Relaxed surfaces of Fe3Ga (P63/mmc)

Miller indices refer to the conventional cell with roughly a = 5.2 Å, c = 4.2 Å. A slab's termination, or an adsorbate's site, needn't be the most stable one. Unless it was free, the lattice is the bulk crystal's, which may come from another functional.

A (10-10) slab (18 Fe and 6 Ga atoms, net moment 46.2 μB), relaxed in r2SCAN:
24
Lattice="4.2279 0 0 0 5.1626 0 0 0 26.0626" pbc="T T F"
Ga 3.171 0 7.002
Fe 3.171 2.581 7.247
Fe 1.057 1.295 7.812
Fe 1.057 3.868 7.812
Fe 3.171 1.32 9.29
Fe 3.171 3.843 9.29
Fe 1.057 2.581 9.94
Ga 1.057 0 10.053
Ga 3.171 2.581 11.539
Fe 3.171 0 11.614
Fe 1.057 1.24 12.305
Fe 1.057 3.922 12.305
Fe 3.171 1.24 13.758
Fe 3.171 3.922 13.758
Fe 1.057 0 14.448
Ga 1.057 2.581 14.523
Ga 3.171 0 16.009
Fe 3.171 2.581 16.123
Fe 1.057 1.32 16.773
Fe 1.057 3.843 16.773
Fe 3.171 1.295 18.251
Fe 3.171 3.868 18.251
Fe 1.057 2.581 18.815
Ga 1.057 0 19.061

A (0001) slab (18 Fe and 6 Ga atoms, net moment 46.4 μB), relaxed in r2SCAN:
24
Lattice="5.1626 0 0 -2.5813 4.471 0 0 0 24.7097" pbc="T T F"
Ga 2.581 1.49 6.831
Fe 0 1.488 7.133
Fe -1.293 3.727 7.133
Fe 1.293 3.727 7.133
Fe 1.239 0.716 9.166
Fe 3.923 0.716 9.166
Ga 0 2.981 9.243
Fe 2.581 3.04 9.166
Fe 0 1.426 11.305
Ga 2.581 1.49 11.279
Fe -1.346 3.758 11.305
Fe 1.346 3.758 11.305
Fe 1.235 0.713 13.404
Fe 3.927 0.713 13.404
Ga 0 2.981 13.43
Fe 2.581 3.045 13.404
Fe 0 1.431 15.544
Ga 2.581 1.49 15.466
Fe -1.342 3.755 15.544
Fe 1.342 3.755 15.544
Fe 1.288 0.744 17.577
Fe 3.874 0.744 17.577
Fe 2.581 2.983 17.577
Ga 0 2.981 17.879

A (11-20) slab (24 Fe and 8 Ga atoms, net moment 62.8 μB), relaxed in r2SCAN:
32
Lattice="4.2279 0 0 0 8.942 0 0 0 24.3543" pbc="T T F"
Fe 3.171 0.697 7.177
Fe 1.057 8.245 7.177
Ga 3.171 3.008 8.211
Ga 1.057 5.934 8.211
Fe 1.057 1.523 8.274
Fe 3.171 7.419 8.274
Fe 3.171 0.714 9.534
Fe 1.057 3.734 9.505
Fe 3.171 5.208 9.505
Fe 1.057 8.228 9.534
Ga 1.057 1.503 10.863
Fe 3.171 3.182 10.856
Fe 1.057 5.76 10.856
Ga 3.171 7.439 10.863
Fe 3.171 0.792 12.189
Fe 1.057 3.679 12.165
Fe 3.171 5.263 12.165
Fe 1.057 8.15 12.189
Fe 1.057 1.289 13.498
Ga 3.171 2.968 13.491
Ga 1.057 5.974 13.491
Fe 3.171 7.653 13.498
Fe 3.171 0.737 14.85
Fe 1.057 3.757 14.82
Fe 3.171 5.185 14.82
Fe 1.057 8.205 14.85
Ga 1.057 1.463 16.143
Fe 3.171 2.948 16.08
Fe 1.057 5.994 16.08
Ga 3.171 7.479 16.143
Fe 1.057 3.774 17.177
Fe 3.171 5.168 17.177

A (21-30) slab (42 Fe and 14 Ga atoms, net moment 109.3 μB), relaxed in r2SCAN:
56
Lattice="4.2279 0 0 0 13.6591 0 0 0 26.9746" pbc="T T F"
Fe 1.057 8.702 7.321
Fe 3.171 10.107 7.396
Ga 3.171 12.596 7.914
Fe 1.057 11.15 8.15
Fe 3.171 8.115 8.675
Ga 1.057 6.658 8.839
Fe 3.171 1.245 8.983
Fe 1.057 13.557 9.015
Ga 3.171 3.759 9.4
Fe 1.057 9.181 9.652
Fe 3.171 10.59 9.738
Fe 1.057 2.322 9.773
Fe 3.171 6.174 10.247
Fe 1.057 4.733 10.52
Fe 3.171 13.086 10.554
Ga 1.057 11.628 10.699
Ga 3.171 8.611 11.217
Fe 3.171 1.927 11.259
Fe 1.057 0.508 11.401
Fe 1.057 6.985 11.446
Fe 3.171 4.519 11.991
Ga 1.057 2.907 12.329
Fe 1.057 9.667 12.267
Fe 3.171 11.104 12.329
Fe 3.171 6.769 12.887
Ga 3.171 0.053 13.001
Fe 1.057 12.241 13.135
Fe 1.057 5.24 13.187
Fe 3.171 2.565 13.787
Fe 3.171 9.223 13.84
Ga 1.057 7.752 13.973
Fe 1.057 1.036 14.088
Ga 3.171 4.898 14.646
Fe 1.057 10.361 14.645
Fe 3.171 11.797 14.708
Fe 1.057 3.286 14.983
Fe 3.171 0.82 15.528
Fe 3.171 7.297 15.574
Fe 1.057 5.879 15.716
Ga 1.057 12.853 15.758
Ga 3.171 9.836 16.276
Fe 1.057 8.378 16.421
Fe 3.171 3.072 16.455
Fe 1.057 1.631 16.728
Fe 3.171 5.483 17.201
Fe 1.057 10.874 17.237
Fe 3.171 12.283 17.323
Ga 1.057 4.047 17.574
Fe 1.057 6.56 17.991
Fe 3.171 7.908 17.96
Ga 3.171 1.147 18.135
Fe 1.057 13.349 18.299
Fe 3.171 10.314 18.825
Ga 1.057 8.868 19.06
Fe 1.057 11.358 19.579
Fe 3.171 12.762 19.654
